Relaxed structures from a DFT study of the gas-phase oxidative addition Ni(PF3)3 + SiH2Cl2 → Ni(SiH2Cl)Cl(PF3)3

They can include metastable forms and fragments. Learned potentials proposed many of the starting structures.

A free molecule (2 Cl, 9 F, 2 H, 1 Ni, 3 P and 1 Si atoms, singlet), relaxed in ωB97X-D3(BJ):
18
pbc="F F F"
Ni -0.323 0.046 0.24
Cl -2.012 0.219 1.678
F -2.834 0.301 -1.614
P -1.493 0.99 -1.25
F -2.012 2.415 -0.923
F -0.965 1.258 -2.698
F -0.128 -2.625 1.87
P -0.443 -2.063 0.46
F -1.851 -2.675 0.236
F 0.377 -3.076 -0.397
F 2.249 1.804 1.213
P 0.835 1.243 1.559
F 1.151 0.622 2.945
F 0.174 2.573 2.006
Si 1.389 -0.15 -1.158
H 1.868 1.172 -1.619
H 1.041 -0.986 -2.329
Cl 2.978 -1.068 -0.218

The reactants' complex (2 Cl, 9 F, 2 H, 1 Ni, 3 P and 1 Si atoms, singlet), relaxed in ωB97X-D3(BJ):
18
pbc="F F F"
Ni 0.119 0.143 0.172
F -2.615 0.119 -1.391
P -1.874 0.679 -0.134
F -2.964 0.346 0.933
F -2.209 2.194 -0.333
F 1.224 3.102 0.108
P 1.095 1.813 0.979
F 2.584 1.682 1.422
F 0.527 2.467 2.276
F 2.544 -0.704 -1.692
P 1.046 -0.276 -1.654
F 0.463 -1.375 -2.597
F 1.12 0.891 -2.691
Cl -1.229 -2.574 2.464
Si -0.308 -2.055 0.708
H 0.47 -0.76 1.37
H -1.288 -2.399 -0.34
Cl 1.295 -3.294 0.398
